Relaxed surfaces of BiSb3Y4 (Pm-3m)

Miller indices refer to the conventional cell with roughly a = 6.2 Å. A slab's termination, or an adsorbate's site, needn't be the most stable one. Unless it was free, the lattice is the bulk crystal's, which may come from another functional.

A (100) slab (2 Bi, 6 Sb and 8 Y atoms), relaxed in RPBE with the first 8 atoms held:
16
Lattice="6.2968 0 0 0 6.2968 0 0 0 24.7452" pbc="T T F"
Bi 0 0 6.165
Sb 3.148 3.148 6.336
Y 3.148 0 6.536
Y 0 3.148 6.536
Y 0 0 9.548
Sb 3.148 0 9.548
Sb 0 3.148 9.548
Y 3.148 3.148 9.548
Bi 0 0 12.664
Y 3.148 0 12.726
Y 0 3.148 12.726
Sb 3.148 3.148 12.654
Y 0 0 15.745
Y 3.148 3.148 15.679
Sb 3.148 0 15.949
Sb 0 3.148 15.949

A (100) slab with H added as an adsorbate (2 Bi, 1 H, 6 Sb and 8 Y atoms), relaxed in RPBE with the first 8 atoms held:
17
Lattice="6.2968 0 0 0 6.2968 0 0 0 24.7452" pbc="T T F"
Sb 3.148 0 6.3
Sb 0 3.148 6.3
Y 0 0 6.479
Y 3.148 3.148 6.538
Bi 0 0 9.548
Y 3.148 0 9.548
Y 0 3.148 9.548
Sb 3.148 3.148 9.548
Y 6.286 0.011 12.736
Y 3.149 3.148 12.661
Sb 0.006 3.159 12.657
Sb 3.138 6.291 12.657
Y 0.164 3.274 15.655
Y 3.022 6.132 15.655
Sb 3.353 2.944 15.9
Bi 6.184 0.113 16.112
H 1.988 4.309 16.531

A (100) slab with H added as an adsorbate (2 Bi, 1 H, 6 Sb and 8 Y atoms), relaxed in RPBE with the first 8 atoms held:
17
Lattice="6.2968 0 0 0 6.2968 0 0 0 24.7452" pbc="T T F"
Sb 3.148 0 6.3
Sb 0 3.148 6.3
Y 0 0 6.479
Y 3.148 3.148 6.538
Bi 0 0 9.548
Y 3.148 0 9.548
Y 0 3.148 9.548
Sb 3.148 3.148 9.548
Sb 3.137 0.013 12.655
Sb 0.013 3.137 12.655
Y 3.159 3.159 12.693
Y 6.287 6.287 12.711
Y 2.96 0.194 15.657
Y 0.194 2.96 15.657
Sb 3.31 3.31 15.906
Bi 6.04 6.04 16.121
H 1.282 1.282 16.601

A (100) slab with H added as an adsorbate (2 Bi, 1 H, 6 Sb and 8 Y atoms), relaxed in RPBE with the first 8 atoms held:
17
Lattice="6.2968 0 0 0 6.2968 0 0 0 24.7452" pbc="T T F"
Bi 0 0 6.165
Sb 3.148 3.148 6.336
Y 3.148 0 6.536
Y 0 3.148 6.536
Y 0 0 9.548
Sb 3.148 0 9.548
Sb 0 3.148 9.548
Y 3.148 3.148 9.548
Bi 0.001 0 12.676
Y 0 3.144 12.659
Sb 3.143 3.145 12.661
Y 3.148 6.295 12.705
Y 0.1 0.169 15.729
Y 2.988 3.053 15.661
Sb 6.099 3.357 15.916
Sb 3.225 6.227 15.973
H 1.125 2.042 16.582

A (100) slab with H added as an adsorbate (2 Bi, 1 H, 6 Sb and 8 Y atoms), relaxed in RPBE with the first 8 atoms held:
17
Lattice="6.2968 0 0 0 6.2968 0 0 0 24.7452" pbc="T T F"
Bi 0 0 6.165
Sb 3.148 3.148 6.336
Y 3.148 0 6.536
Y 0 3.148 6.536
Y 0 0 9.548
Sb 3.148 0 9.548
Sb 0 3.148 9.548
Y 3.148 3.148 9.548
Y 0 3.148 12.578
Bi 0 0 12.697
Y 3.148 0 12.728
Sb 3.148 3.148 12.678
Y 0 0 15.734
Y 3.148 3.148 15.666
Sb 3.148 0 16.007
Sb 0 3.148 16.204
H 0 3.148 17.938

A (100) slab (2 Bi, 6 Sb and 8 Y atoms), relaxed in RPBE with the first 8 atoms held:
16
Lattice="6.2968 0 0 0 6.2968 0 0 0 24.7452" pbc="T T F"
Sb 3.148 0 6.3
Sb 0 3.148 6.3
Y 0 0 6.479
Y 3.148 3.148 6.538
Bi 0 0 9.548
Y 3.148 0 9.548
Y 0 3.148 9.548
Sb 3.148 3.148 9.548
Sb 3.159 0.01 12.645
Sb 0.01 3.159 12.645
Y 0.011 0.011 12.749
Y 3.159 3.159 12.712
Y 3.17 0.019 15.669
Y 0.019 3.17 15.669
Sb 3.168 3.168 15.895
Bi 0.021 0.021 16.105

A (100) slab with CO added as an adsorbate (2 Bi, 1 C, 1 O, 6 Sb and 8 Y atoms), relaxed in RPBE with the first 8 atoms held:
18
Lattice="6.2968 0 0 0 6.2968 0 0 0 24.7452" pbc="T T F"
Bi 0 0 6.165
Sb 3.148 3.148 6.336
Y 3.148 0 6.536
Y 0 3.148 6.536
Y 0 0 9.548
Sb 3.148 0 9.548
Sb 0 3.148 9.548
Y 3.148 3.148 9.548
Y 0 3.139 12.732
Sb 3.148 3.145 12.656
Bi 0 6.289 12.652
Y 3.148 6.293 12.732
Y 3.148 3.143 15.679
Y 0 6.29 15.78
Sb 0 3.146 15.958
Sb 3.148 6.293 15.962
C 0 0.217 18.327
O 0 0.328 19.467

A (100) slab with CO added as an adsorbate (2 Bi, 1 C, 1 O, 6 Sb and 8 Y atoms), relaxed in RPBE with the first 8 atoms held:
18
Lattice="6.2968 0 0 0 6.2968 0 0 0 24.7452" pbc="T T F"
Sb 3.148 0 6.3
Sb 0 3.148 6.3
Y 0 0 6.479
Y 3.148 3.148 6.538
Bi 0 0 9.548
Y 3.148 0 9.548
Y 0 3.148 9.548
Sb 3.148 3.148 9.548
Sb 0.001 3.151 12.634
Sb 3.148 0.004 12.651
Y 3.151 3.152 12.725
Y 0 0.002 12.758
Y 3.151 0.008 15.672
Y 0.002 3.16 15.718
Sb 3.147 3.158 15.913
Bi 0.001 0.013 16.115
C 6.086 3.31 18.258
O 5.979 3.387 19.396
